Relaxed surfaces of Li4Ni3Ti3Te2O16 (Cm)

Miller indices refer to the conventional cell with roughly a = 10.3 Å, b = 6.0 Å, c = 10.1 Å, beta = 90.4°. A slab's termination, or an adsorbate's site, needn't be the most stable one. Unless it was free, the lattice is the bulk crystal's, which may come from another functional.

A (001) slab (16 Li, 12 Ni, 64 O, 8 Te and 12 Ti atoms, net moment 1.1 μB), relaxed in r2SCAN with the first 60 atoms held:
112
Lattice="5.9146 0 0 0 10.1344 0 0 0 34.6843" pbc="T T F"
Te 0 3.302 12.398
Li 2.957 4.896 12.425
Te 2.957 8.37 12.398
Li 0 9.963 12.425
Li 2.957 1.529 13.168
Li 0 6.596 13.168
O 1.275 2.452 13.68
O 4.639 2.452 13.68
O 0 4.727 13.713
O 1.682 7.519 13.68
O 4.233 7.519 13.68
O 2.957 9.794 13.713
O 2.957 4.988 14.21
O 0 10.055 14.21
Ti 0 1.625 14.998
Ni 1.433 4.047 15.035
Ni 4.481 4.047 15.035
Ti 2.957 6.693 14.998
Ni 1.524 9.115 15.035
Ni 4.391 9.115 15.035
O 1.48 0.775 16.113
O 4.435 0.775 16.113
O 1.477 5.842 16.113
O 4.437 5.842 16.113
O 0 3.118 16.155
O 2.957 8.185 16.155
O 2.957 3.288 16.25
O 0 8.355 16.25
Te 2.957 1.589 17.115
Te 0 6.657 17.115
Li 2.957 4.913 17.342
Li 0 9.98 17.342
Li 0 3.171 18.264
Li 2.957 8.238 18.264
O 1.485 2.188 19.069
O 4.43 2.188 19.069
O 0 4.953 19.113
O 1.473 7.255 19.069
O 4.442 7.255 19.069
O 2.957 10.021 19.113
O 2.957 4.86 19.309
O 0 9.927 19.309
Ti 1.539 0.713 20.079
Ti 4.376 0.713 20.079
Ti 1.419 5.78 20.079
Ti 4.496 5.78 20.079
Ni 2.957 3.08 20.239
Ni 0 8.147 20.239
O 2.957 1.332 21.241
O 0 6.399 21.241
O 0 1.457 21.395
O 1.457 3.956 21.419
O 4.458 3.956 21.419
O 2.957 6.524 21.395
O 1.501 9.023 21.419
O 4.414 9.023 21.419
Te 0 3.16 22.39
Li 2.957 4.754 22.417
Te 2.957 8.228 22.39
Li 0 9.821 22.417
Li 0 8.374 8.112
Li 0 3.322 8.642
Li 2.957 8.365 9.007
O 2.957 0.045 9.119
O 1.522 2.403 9.126
O 4.392 2.403 9.126
O 0 5.101 9.116
O 1.377 7.45 9.068
O 4.538 7.45 9.068
O 0 10.024 9.338
O 2.957 4.964 9.445
Ti 1.535 0.89 9.987
Ti 4.38 0.89 9.987
Ti 1.398 5.927 10.01
Ti 4.517 5.927 10.01
Ni 2.957 3.236 10.268
Ni 0 8.29 10.413
O 2.957 1.561 11.197
O 0 6.5 11.254
O 0 1.613 11.403
O 1.462 4.102 11.446
O 4.453 4.102 11.446
O 2.957 6.722 11.369
O 1.514 9.188 11.458
O 4.401 9.188 11.458
Li 2.957 1.356 23.142
Li 0 6.443 23.137
O 1.276 2.294 23.691
O 4.638 2.294 23.691
O 0 4.572 23.748
O 1.664 7.334 23.721
O 4.25 7.334 23.721
O 2.957 9.635 23.757
O 0 9.877 24.239
O 2.957 4.799 24.3
Ti 2.957 6.588 24.947
Ti 0 1.461 24.978
Ni 1.419 3.862 25.049
Ni 4.495 3.862 25.049
Ni 1.524 8.935 25.052
Ni 4.39 8.935 25.052
O 1.552 0.623 26.084
O 4.362 0.623 26.084
O 0 2.934 26.111
O 2.957 8.014 26.136
O 0 8.088 26.188
O 1.449 5.605 26.338
O 4.466 5.605 26.338
O 2.957 3.081 26.398
Te 2.957 1.332 27.073
Li 2.957 4.777 27.117
Te 0 6.517 27.141

A (001) slab (16 Li, 12 Ni, 64 O, 8 Te and 12 Ti atoms, net moment 0.8 μB), relaxed in r2SCAN with the first 56 atoms held:
112
Lattice="5.9146 0 0 0 10.1344 0 0 0 33.7621" pbc="T T F"
Li 2.957 1.529 12.246
Li 0 6.596 12.246
O 1.275 2.452 12.758
O 4.639 2.452 12.758
O 0 4.727 12.791
O 1.682 7.519 12.758
O 4.233 7.519 12.758
O 2.957 9.794 12.791
O 2.957 4.988 13.287
O 0 10.055 13.287
Ti 0 1.625 14.075
Ni 1.433 4.047 14.113
Ni 4.481 4.047 14.113
Ti 2.957 6.693 14.075
Ni 1.524 9.115 14.113
Ni 4.391 9.115 14.113
O 1.48 0.775 15.191
O 4.435 0.775 15.191
O 0 3.118 15.233
O 1.477 5.842 15.191
O 4.437 5.842 15.191
O 2.957 8.185 15.233
O 2.957 3.288 15.328
O 0 8.355 15.328
Te 2.957 1.589 16.193
Te 0 6.657 16.193
Li 2.957 4.913 16.42
Li 0 9.98 16.42
Li 0 3.171 17.342
Li 2.957 8.238 17.342
O 1.485 2.188 18.147
O 4.43 2.188 18.147
O 1.473 7.255 18.147
O 4.442 7.255 18.147
O 0 4.953 18.191
O 2.957 10.021 18.191
O 2.957 4.86 18.387
O 0 9.927 18.387
Ti 1.539 0.713 19.157
Ti 4.376 0.713 19.157
Ti 1.419 5.78 19.157
Ti 4.496 5.78 19.157
Ni 2.957 3.08 19.317
Ni 0 8.147 19.317
O 2.957 1.332 20.319
O 0 6.399 20.319
O 0 1.457 20.473
O 1.457 3.956 20.497
O 4.458 3.956 20.497
O 2.957 6.524 20.473
O 1.501 9.023 20.497
O 4.414 9.023 20.497
Te 0 3.16 21.468
Li 2.957 4.754 21.495
Te 2.957 8.228 21.468
Li 0 9.821 21.495
Li 0 3.34 7.704
Li 2.957 8.403 7.686
O 2.957 0.049 8.216
O 0 5.107 8.214
O 1.448 7.462 8.222
O 4.467 7.462 8.222
O 1.534 2.426 8.259
O 4.381 2.426 8.259
O 2.957 4.902 8.531
O 0 10.034 8.486
Ti 1.536 0.872 9.071
Ti 4.378 0.872 9.071
Ti 1.412 5.943 9.076
Ti 4.502 5.943 9.076
Ni 0 8.311 9.338
Ni 2.957 3.245 9.373
O 2.957 1.62 10.271
O 0 6.634 10.28
O 0 1.617 10.488
O 1.468 4.112 10.536
O 4.447 4.112 10.536
O 2.957 6.691 10.484
O 1.504 9.199 10.523
O 4.41 9.199 10.523
Te 0 3.291 11.466
Li 2.957 4.972 11.486
Te 2.957 8.367 11.46
Li 0 10.017 11.482
Li 2.957 1.313 22.241
Li 0 6.401 22.267
O 1.296 2.226 22.828
O 4.618 2.226 22.828
O 0 4.533 22.902
O 1.609 7.224 23.007
O 4.306 7.224 23.007
O 2.957 9.649 23.022
O 2.957 4.73 23.44
O 0 9.796 23.443
Ti 0 1.448 24.005
Ti 2.957 6.529 24.072
Ni 1.412 3.791 24.169
Ni 4.502 3.791 24.169
Ni 1.551 8.849 24.214
Ni 4.363 8.849 24.214
O 0 2.846 25.238
O 2.957 7.921 25.333
O 1.502 0.458 25.492
O 4.413 0.458 25.492
O 2.957 2.94 25.496
O 1.441 5.481 25.532
O 4.473 5.481 25.532
O 0 8.009 25.555
Li 2.957 4.644 26.22
Li 0 9.733 26.209
Te 2.957 1.278 26.336
Te 0 6.335 26.37
